Relaxed structures: InAl3C3

One point defect at a time was put into InAl3C3: C vacancy (4-fold site); Al-on-In antisite; Al interstitial. The perfect cell has 28 atoms. Its lattice was held, and the atoms relaxed.

InAl3C3 (P-6m2), relaxed in r2SCAN (VASP):
{"group": "P-6m2", "cell": {"a": 3.405, "c": 9.46}, "sites": [["Al", "1e", "2/3", "1/3", 0], ["Al", "2g", 0, 0, 0.2261], ["C", "1a", 0, 0, 0], ["C", "2h", "1/3", "2/3", 0.2784], ["In", "1d", "1/3", "2/3", 0.5]]}

A neutral C vacancy (4-fold site) in InAl3C3 (P-6m2), 28-atom cell, relaxed in r2SCAN (VASP):
{"group": "P3m1", "cell": {"a": 6.81, "c": 9.46}, "sites": [["Al", "1b", "1/3", "2/3", 0.2208], ["Al", "1b", "1/3", "2/3", 0.7742], ["Al", "1c", "2/3", "1/3", 0.0297], ["Al", "3d", 0.1676, 0.3352, 0.0002], ["Al", "3d", 0.3245, 0.1622, 0.2316], ["Al", "3d", 0.378, 0.189, 0.7828], ["C", "1a", 0, 0, 0.2865], ["C", "1b", "1/3", "2/3", 0.9951], ["C", "3d", 0.0057, 0.5028, 0.7167], ["C", "3d", 0.3308, 0.1654, 0.9944], ["C", "3d", 0.5009, 0.0018, 0.2663], ["In", "1a", 0, 0, 0.5213], ["In", "3d", 0.0022, 0.5011, 0.4916]]}

A neutral C vacancy (4-fold site) in InAl3C3 (P-6m2), 28-atom cell, relaxed in PBEsol (VASP):
{"group": "P3m1", "cell": {"a": 6.807, "c": 9.433}, "sites": [["Al", "1b", "1/3", "2/3", 0.2211], ["Al", "1b", "1/3", "2/3", 0.7734], ["Al", "1c", "2/3", "1/3", 0.0303], ["Al", "3d", 0.1678, 0.3355, 0.0009], ["Al", "3d", 0.3238, 0.1619, 0.2317], ["Al", "3d", 0.3759, 0.1879, 0.7822], ["C", "1a", 0, 0, 0.2893], ["C", "1b", "1/3", "2/3", 0.9947], ["C", "3d", 0.006, 0.503, 0.7153], ["C", "3d", 0.3309, 0.1654, 0.995], ["C", "3d", 0.501, 0.0019, 0.2661], ["In", "1a", 0, 0, 0.5237], ["In", "3d", 0.0013, 0.5007, 0.4908]]}

A neutral Al-on-In antisite in InAl3C3 (P-6m2), 28-atom cell, relaxed in r2SCAN (VASP):
{"group": "P-6m2", "cell": {"a": 6.81, "c": 9.46}, "sites": [["Al", "1b", 0, 0, 0.5], ["Al", "1e", "2/3", "1/3", 0], ["Al", "2h", "1/3", "2/3", 0.226], ["Al", "3j", 0.1673, 0.3346, 0], ["Al", "6n", 0.3309, 0.1654, 0.2306], ["C", "1c", "1/3", "2/3", 0], ["C", "2g", 0, 0, 0.3007], ["C", "3j", 0.3307, 0.1653, 0], ["C", "6n", 0, 0.5, 0.2778], ["In", "3k", 0.0021, 0.5011, 0.5]]}

A neutral Al-on-In antisite in InAl3C3 (P-6m2), 28-atom cell, relaxed in PBEsol (VASP):
{"group": "P-6m2", "cell": {"a": 6.807, "c": 9.433}, "sites": [["Al", "1b", 0, 0, 0.5], ["Al", "1e", "2/3", "1/3", 0], ["Al", "2h", "1/3", "2/3", 0.2257], ["Al", "3j", 0.1673, 0.3346, 0], ["Al", "6n", 0.3304, 0.1652, 0.23], ["C", "1c", "1/3", "2/3", 0], ["C", "2g", 0, 0, 0.2987], ["C", "3j", 0.3308, 0.1654, 0], ["C", "6n", 0.5, 0.0001, 0.2776], ["In", "3k", 0.0021, 0.501, 0.5]]}

A neutral Al interstitial in InAl3C3 (P-6m2), 28-atom cell, relaxed in r2SCAN (VASP):
{"group": "P3m1", "cell": {"a": 6.81, "c": 9.46}, "sites": [["Al", "1b", "1/3", "2/3", 0.2177], ["Al", "1b", "1/3", "2/3", 0.7754], ["Al", "1c", "2/3", "1/3", 0.0089], ["Al", "1c", "2/3", "1/3", 0.6539], ["Al", "3d", 0.168, 0.336, 0.0128], ["Al", "3d", 0.3063, 0.1531, 0.7887], ["Al", "3d", 0.3328, 0.1664, 0.2258], ["C", "1a", 0, 0, 0.2732], ["C", "1a", 0, 0, 0.7175], ["C", "1b", "1/3", "2/3", 0.9914], ["C", "3d", 0.0014, 0.5007, 0.261], ["C", "3d", 0.3315, 0.1657, 0.0002], ["C", "3d", 0.5068, 0.0137, 0.7187], ["In", "1a", 0, 0, 0.4961], ["In", "3d", 0.0347, 0.5174, 0.4851]]}

A neutral Al interstitial in InAl3C3 (P-6m2), 28-atom cell, relaxed in PBEsol (VASP):
{"group": "P3m1", "cell": {"a": 6.807, "c": 9.433}, "sites": [["Al", "1b", "1/3", "2/3", 0.2183], ["Al", "1b", "1/3", "2/3", 0.7752], ["Al", "1c", "2/3", "1/3", 0.0083], ["Al", "1c", "2/3", "1/3", 0.6533], ["Al", "3d", 0.168, 0.336, 0.0132], ["Al", "3d", 0.3058, 0.1529, 0.7883], ["Al", "3d", 0.3329, 0.1665, 0.2264], ["C", "1a", 0, 0, 0.2731], ["C", "1a", 0, 0, 0.7156], ["C", "1b", "1/3", "2/3", 0.9918], ["C", "3d", 0.0014, 0.5007, 0.2617], ["C", "3d", 0.3315, 0.1658, 0.0004], ["C", "3d", 0.5064, 0.0128, 0.718], ["In", "1a", 0, 0, 0.4953], ["In", "3d", 0.0348, 0.5174, 0.4853]]}
